Relaxed structures from a DFT study of AlMe2F adsorbed on bare Cu(111)

They can include metastable forms and reference structures, such as a clean host or a free molecule. Learned potentials proposed many of the starting structures, and made any amorphous part.

A slab (AlC2Cu64FH6), relaxed in r2SCAN+rVV10 with the first 32 atoms held:
74
Lattice="10.07 0 0 -5.035 8.7209 0 0 0 27" pbc="T T F"
Cu 0 1.454 5
Cu 2.518 1.454 5
Cu 5.035 1.454 5
Cu 7.553 1.454 5
Cu -1.259 3.634 5
Cu 1.259 3.634 5
Cu 3.776 3.634 5
Cu 6.294 3.634 5
Cu -2.518 5.814 5
Cu 0 5.814 5
Cu 2.518 5.814 5
Cu 5.035 5.814 5
Cu -3.776 7.994 5
Cu -1.259 7.994 5
Cu 1.259 7.994 5
Cu 3.776 7.994 5
Cu 1.259 0.727 7.056
Cu 3.776 0.727 7.056
Cu 6.294 0.727 7.056
Cu 8.811 0.727 7.056
Cu 0 2.907 7.056
Cu 2.518 2.907 7.056
Cu 5.035 2.907 7.056
Cu 7.553 2.907 7.056
Cu -1.259 5.087 7.056
Cu 1.259 5.087 7.056
Cu 3.776 5.087 7.056
Cu 6.294 5.087 7.056
Cu -2.518 7.267 7.056
Cu 0 7.267 7.056
Cu 2.518 7.267 7.056
Cu 5.035 7.267 7.056
Cu 2.479 0.02 9.091
Cu 4.998 0.021 9.095
Cu 7.515 0.022 9.097
Cu 10.031 0.023 9.096
Cu 1.221 2.211 9.114
Cu 3.74 2.202 9.094
Cu 6.257 2.201 9.096
Cu 8.772 2.202 9.091
Cu -0.03 4.377 9.116
Cu 2.469 4.376 9.117
Cu 4.997 4.383 9.09
Cu 7.519 4.379 9.095
Cu -1.297 6.561 9.091
Cu 1.222 6.562 9.093
Cu 3.74 6.561 9.089
Cu 6.254 6.561 9.089
Cu -0.065 1.477 11.132
Cu 2.482 1.466 11.11
Cu 4.991 1.478 11.125
Cu 7.5 1.479 11.129
Cu -1.32 3.649 11.142
Cu 3.745 3.659 11.115
Cu 6.238 3.661 11.118
Cu -2.569 5.846 11.11
Cu 4.988 5.843 11.121
Cu -0.053 5.862 11.11
Cu 2.475 5.857 11.115
Cu -3.823 8.017 11.114
Cu -1.306 8.022 11.126
Cu 1.21 8.026 11.13
Cu 3.723 8.015 11.121
Cu 1.221 3.665 11.206
Al -0.274 2.786 13.448
F 1.221 3.649 13.38
H -1.781 4.937 13.736
H 0.817 0.41 13.773
H 7.356 3.466 14.046
H 9.142 0.343 14.057
C -1.726 3.924 14.142
C -0.038 0.968 14.167
H 0.138 1.103 15.244
H -1.513 4.025 15.216

A slab (AlC2Cu64FH6), relaxed in r2SCAN+rVV10 with the first 32 atoms held:
74
Lattice="10.07 0 0 -5.035 8.7209 0 0 0 27" pbc="T T F"
Cu 0 1.454 5
Cu 2.518 1.454 5
Cu 5.035 1.454 5
Cu 7.553 1.454 5
Cu -1.259 3.634 5
Cu 1.259 3.634 5
Cu 3.776 3.634 5
Cu 6.294 3.634 5
Cu -2.518 5.814 5
Cu 0 5.814 5
Cu 2.518 5.814 5
Cu 5.035 5.814 5
Cu -3.776 7.994 5
Cu -1.259 7.994 5
Cu 1.259 7.994 5
Cu 3.776 7.994 5
Cu 1.259 0.727 7.056
Cu 3.776 0.727 7.056
Cu 6.294 0.727 7.056
Cu 8.811 0.727 7.056
Cu 0 2.907 7.056
Cu 2.518 2.907 7.056
Cu 5.035 2.907 7.056
Cu 7.553 2.907 7.056
Cu -1.259 5.087 7.056
Cu 1.259 5.087 7.056
Cu 3.776 5.087 7.056
Cu 6.294 5.087 7.056
Cu -2.518 7.267 7.056
Cu 0 7.267 7.056
Cu 2.518 7.267 7.056
Cu 5.035 7.267 7.056
Cu 2.485 0.019 9.095
Cu 5.005 0.017 9.116
Cu 7.504 0.016 9.117
Cu 10.032 0.023 9.089
Cu 1.219 2.201 9.089
Cu 3.739 2.2 9.091
Cu 6.258 2.202 9.093
Cu 8.775 2.201 9.089
Cu -0.039 4.384 9.096
Cu 2.479 4.381 9.091
Cu 4.998 4.381 9.095
Cu 7.515 4.383 9.097
Cu -1.298 6.562 9.091
Cu 1.221 6.571 9.114
Cu 3.74 6.563 9.094
Cu 6.257 6.561 9.096
Cu -0.046 1.482 11.121
Cu 2.466 1.486 11.11
Cu 4.982 1.502 11.11
Cu 7.51 1.497 11.115
Cu -1.311 3.655 11.121
Cu 1.212 3.656 11.114
Cu 3.729 3.661 11.127
Cu 6.246 3.666 11.13
Cu -2.57 5.84 11.129
Cu -0.065 5.838 11.132
Cu 2.482 5.827 11.11
Cu 4.991 5.838 11.125
Cu -3.832 8.021 11.117
Cu -1.319 8.01 11.143
Cu 3.745 8.02 11.115
Cu 1.222 8.026 11.206
F 1.227 8.007 13.381
Al -0.271 7.151 13.45
H 3.277 0.594 13.732
H 0.808 4.773 13.785
H -2.708 7.855 14.043
H -0.938 4.712 14.059
C -1.715 8.301 14.138
C -0.046 5.334 14.172
H -1.501 8.401 15.213
H 0.123 5.469 15.25

A slab (AlC2Cu64FH6), relaxed in r2SCAN+rVV10 with the first 32 atoms held:
74
Lattice="10.07 0 0 -5.035 8.7209 0 0 0 27" pbc="T T F"
Cu 0 1.454 5
Cu 2.518 1.454 5
Cu 5.035 1.454 5
Cu 7.553 1.454 5
Cu -1.259 3.634 5
Cu 1.259 3.634 5
Cu 3.776 3.634 5
Cu 6.294 3.634 5
Cu -2.518 5.814 5
Cu 0 5.814 5
Cu 2.518 5.814 5
Cu 5.035 5.814 5
Cu -3.776 7.994 5
Cu -1.259 7.994 5
Cu 1.259 7.994 5
Cu 3.776 7.994 5
Cu 1.259 0.727 7.056
Cu 3.776 0.727 7.056
Cu 6.294 0.727 7.056
Cu 8.811 0.727 7.056
Cu 0 2.907 7.056
Cu 2.518 2.907 7.056
Cu 5.035 2.907 7.056
Cu 7.553 2.907 7.056
Cu -1.259 5.087 7.056
Cu 1.259 5.087 7.056
Cu 3.776 5.087 7.056
Cu 6.294 5.087 7.056
Cu -2.518 7.267 7.056
Cu 0 7.267 7.056
Cu 2.518 7.267 7.056
Cu 5.035 7.267 7.056
Cu 2.481 0.021 9.096
Cu 5 0.019 9.089
Cu 7.515 0.024 9.095
Cu 10.03 0.019 9.089
Cu 1.221 2.202 9.095
Cu 3.741 2.202 9.097
Cu 6.256 2.201 9.092
Cu 8.774 2.202 9.091
Cu -0.04 4.38 9.097
Cu 2.48 4.386 9.09
Cu 5.003 4.38 9.099
Cu 7.514 4.395 9.115
Cu -1.305 6.559 9.114
Cu 1.222 6.563 9.09
Cu 3.739 6.563 9.091
Cu 6.266 6.558 9.115
Cu -0.046 1.476 11.116
Cu 2.469 1.485 11.128
Cu 4.984 1.475 11.118
Cu 7.506 1.476 11.129
Cu -1.31 3.648 11.136
Cu 6.248 3.647 11.139
Cu 1.217 3.66 11.115
Cu 3.722 3.66 11.114
Cu -0.028 5.845 11.112
Cu 2.469 5.843 11.125
Cu 4.967 5.845 11.113
Cu -3.83 8.039 11.114
Cu -1.3 8.037 11.116
Cu 1.212 8.024 11.123
Cu 3.725 8.024 11.122
Cu -2.566 5.852 11.203
Al 7.517 4.135 13.449
F -2.573 5.86 13.385
H 0.06 3.924 13.745
H 4.913 3.868 13.769
H 5.739 2.326 14.039
H -0.736 2.377 14.064
C 5.828 3.409 14.155
C -0.842 3.461 14.153
H 5.858 3.622 15.234
H -0.865 3.703 15.226

A slab (AlC2Cu64FH6), relaxed in r2SCAN+rVV10 with the first 32 atoms held:
74
Lattice="10.07 0 0 -5.035 8.7209 0 0 0 27" pbc="T T F"
Cu 0 1.454 5
Cu 2.518 1.454 5
Cu 5.035 1.454 5
Cu 7.553 1.454 5
Cu -1.259 3.634 5
Cu 1.259 3.634 5
Cu 3.776 3.634 5
Cu 6.294 3.634 5
Cu -2.518 5.814 5
Cu 0 5.814 5
Cu 2.518 5.814 5
Cu 5.035 5.814 5
Cu -3.776 7.994 5
Cu -1.259 7.994 5
Cu 1.259 7.994 5
Cu 3.776 7.994 5
Cu 1.259 0.727 7.056
Cu 3.776 0.727 7.056
Cu 6.294 0.727 7.056
Cu 8.811 0.727 7.056
Cu 0 2.907 7.056
Cu 2.518 2.907 7.056
Cu 5.035 2.907 7.056
Cu 7.553 2.907 7.056
Cu -1.259 5.087 7.056
Cu 1.259 5.087 7.056
Cu 3.776 5.087 7.056
Cu 6.294 5.087 7.056
Cu -2.518 7.267 7.056
Cu 0 7.267 7.056
Cu 2.518 7.267 7.056
Cu 5.035 7.267 7.056
Cu 2.48 0.024 9.095
Cu 4.996 0.019 9.089
Cu 7.516 0.021 9.096
Cu 10.035 0.019 9.089
Cu 1.221 2.201 9.092
Cu 3.739 2.202 9.09
Cu 6.256 2.202 9.095
Cu 8.776 2.202 9.097
Cu -0.032 4.38 9.099
Cu 2.479 4.395 9.115
Cu 4.995 4.38 9.097
Cu 7.516 4.385 9.091
Cu -1.296 6.563 9.091
Cu 1.231 6.558 9.115
Cu 3.73 6.559 9.114
Cu 6.257 6.562 9.09
Cu -0.051 1.475 11.118
Cu 2.471 1.476 11.129
Cu 4.989 1.476 11.117
Cu 7.505 1.485 11.128
Cu 1.214 3.647 11.14
Cu 3.726 3.648 11.135
Cu -1.312 3.66 11.114
Cu 6.253 3.66 11.115
Cu -2.566 5.843 11.125
Cu -0.067 5.844 11.112
Cu 5.007 5.844 11.112
Cu -3.823 8.024 11.123
Cu -1.31 8.024 11.122
Cu 1.205 8.039 11.114
Cu 3.736 8.037 11.116
Cu 2.469 5.852 11.203
Al 2.491 4.136 13.449
F 2.459 5.861 13.383
H -0.112 3.845 13.762
H 5.103 3.961 13.763
H 0.729 2.315 14.045
H 4.332 2.395 14.05
C 0.806 3.4 14.153
C 4.206 3.476 14.157
H 0.831 3.62 15.23
H 4.172 3.698 15.234

The free adsorbate (AlC2FH6), relaxed in r2SCAN+rVV10:
10
AlC2FH6
Al 0.533 0.299 0.047
C 0.645 -1.633 -0.034
H 1.089 -2.036 0.88
H 1.296 -1.954 -0.853
H -0.324 -2.115 -0.17
C -1.061 1.4 -0.009
H -1.173 1.969 0.918
H -1.976 0.824 -0.155
H -0.999 2.139 -0.812
F 1.972 1.108 0.187

A slab (AlC2Cu64FH6), relaxed in rev-vdW-DF2 with the first 32 atoms held:
74
Lattice="10.204 0 0 -5.102 8.8369 0 0 0 27.3591" pbc="T T F"
Cu 0 1.473 5.066
Cu 2.551 1.473 5.066
Cu 5.102 1.473 5.066
Cu 7.653 1.473 5.066
Cu -1.276 3.682 5.066
Cu 1.276 3.682 5.066
Cu 3.826 3.682 5.066
Cu 6.378 3.682 5.066
Cu -2.551 5.891 5.066
Cu 0 5.891 5.066
Cu 2.551 5.891 5.066
Cu 5.102 5.891 5.066
Cu -3.826 8.1 5.066
Cu -1.276 8.1 5.066
Cu 1.276 8.1 5.066
Cu 3.826 8.1 5.066
Cu 1.276 0.737 7.15
Cu 3.826 0.737 7.15
Cu 6.378 0.737 7.15
Cu 8.928 0.737 7.15
Cu 0 2.946 7.15
Cu 2.551 2.946 7.15
Cu 5.102 2.946 7.15
Cu 7.653 2.946 7.15
Cu -1.276 5.155 7.15
Cu 1.276 5.155 7.15
Cu 3.826 5.155 7.15
Cu 6.378 5.155 7.15
Cu -2.551 7.364 7.15
Cu 0 7.364 7.15
Cu 2.552 7.364 7.15
Cu 5.102 7.364 7.15
Cu 2.516 0.019 9.21
Cu 5.068 0.019 9.213
Cu 7.618 0.02 9.215
Cu 10.169 0.023 9.215
Cu 1.24 2.238 9.232
Cu 3.793 2.23 9.213
Cu 6.344 2.228 9.214
Cu 8.892 2.229 9.21
Cu -0.027 4.434 9.233
Cu 2.506 4.433 9.235
Cu 5.067 4.44 9.209
Cu 7.624 4.436 9.214
Cu -1.31 6.647 9.209
Cu 1.243 6.648 9.212
Cu 3.794 6.647 9.208
Cu 6.341 6.647 9.208
Cu -0.059 1.499 11.283
Cu 2.521 1.484 11.257
Cu 5.064 1.495 11.275
Cu 7.606 1.496 11.277
Cu -1.326 3.692 11.29
Cu 1.243 3.711 11.345
Cu 3.8 3.706 11.264
Cu 6.33 3.706 11.266
Cu -2.595 5.919 11.259
Cu -0.047 5.934 11.258
Cu 2.514 5.931 11.264
Cu 5.062 5.917 11.271
Cu -3.867 8.122 11.261
Cu -1.317 8.125 11.275
Cu 1.234 8.129 11.279
Cu 3.781 8.12 11.268
F 1.217 3.684 13.59
Al -0.287 2.818 13.682
H 0.816 0.436 13.988
H -1.796 4.975 13.961
H 9.261 0.36 14.268
H 7.465 3.494 14.273
C -0.048 0.987 14.389
C -1.746 3.958 14.377
H 0.125 1.115 15.475
H -1.536 4.06 15.459

A slab (AlC2Cu64FH6), relaxed in vdW-DF2 with the first 32 atoms held:
74
Lattice="10.6168 0 0 -5.3084 9.1944 0 0 0 28.4661" pbc="T T F"
Cu 0 1.533 5.271
Cu 2.655 1.533 5.271
Cu 5.308 1.533 5.271
Cu 7.963 1.533 5.271
Cu -1.327 3.831 5.271
Cu 1.327 3.831 5.271
Cu 3.981 3.831 5.271
Cu 6.636 3.831 5.271
Cu -2.655 6.13 5.271
Cu 0 6.13 5.271
Cu 2.655 6.13 5.271
Cu 5.308 6.13 5.271
Cu -3.981 8.428 5.271
Cu -1.327 8.428 5.271
Cu 1.327 8.428 5.271
Cu 3.981 8.428 5.271
Cu 1.327 0.766 7.439
Cu 3.981 0.766 7.439
Cu 6.636 0.766 7.439
Cu 9.289 0.766 7.439
Cu 0 3.065 7.439
Cu 2.655 3.065 7.439
Cu 5.308 3.065 7.439
Cu 7.963 3.065 7.439
Cu -1.327 5.363 7.439
Cu 1.327 5.363 7.439
Cu 3.981 5.363 7.439
Cu 6.636 5.363 7.439
Cu -2.655 7.662 7.439
Cu 0 7.662 7.439
Cu 2.655 7.662 7.439
Cu 5.308 7.662 7.439
Cu 2.631 0.012 9.583
Cu 5.285 0.014 9.587
Cu 7.938 0.013 9.587
Cu 10.594 0.013 9.585
Cu 1.304 2.321 9.599
Cu 3.959 2.313 9.586
Cu 6.611 2.312 9.587
Cu 9.263 2.311 9.575
Cu -0.017 4.609 9.599
Cu 2.623 4.608 9.607
Cu 5.285 4.612 9.584
Cu 7.94 4.611 9.583
Cu -1.352 6.91 9.582
Cu 1.305 6.91 9.585
Cu 3.959 6.909 9.584
Cu 6.611 6.909 9.585
Cu 2.639 1.535 11.724
Cu 5.288 1.544 11.743
Cu 7.936 1.546 11.742
Cu -0.041 1.55 11.73
Cu -1.358 3.828 11.733
Cu 3.97 3.844 11.734
Cu 6.61 3.845 11.738
Cu -2.677 6.143 11.733
Cu 5.288 6.145 11.741
Cu -0.029 6.157 11.725
Cu 2.635 6.156 11.735
Cu -4.006 8.443 11.734
Cu -1.352 8.442 11.743
Cu 1.303 8.445 11.745
Cu 3.956 8.441 11.739
Cu 1.309 3.848 11.79
F 1.195 3.779 14.321
H 0.809 0.594 14.814
Al -0.252 2.967 14.759
H -1.73 5.106 14.805
H 9.674 0.492 15.046
H 7.892 3.664 15.055
C -0.051 1.08 15.28
C -1.757 4.122 15.28
H 0.091 1.029 16.367
H -1.72 4.28 16.365

The free adsorbate (AlC2FH6), relaxed in rev-vdW-DF2:
10
AlC2FH6
Al 0.268 -0.582 -0.045
C -1.636 -0.447 -0.44
H -2.23 -0.993 0.311
H -1.875 -0.902 -1.413
H -1.992 0.593 -0.452
C 1.45 0.875 0.483
H 0.966 1.546 1.21
H 1.71 1.498 -0.389
H 2.391 0.514 0.919
F 0.948 -2.103 -0.184

The free adsorbate (AlC2FH6), relaxed in vdW-DF2:
10
AlC2FH6
Al 0.275 -0.572 -0.089
C -1.653 -0.456 -0.422
H -2.215 -0.956 0.373
H -1.929 -0.952 -1.357
H -2.002 0.578 -0.468
C 1.453 0.882 0.497
H 0.92 1.612 1.112
H 1.848 1.425 -0.369
H 2.311 0.513 1.063
F 0.992 -2.075 -0.341
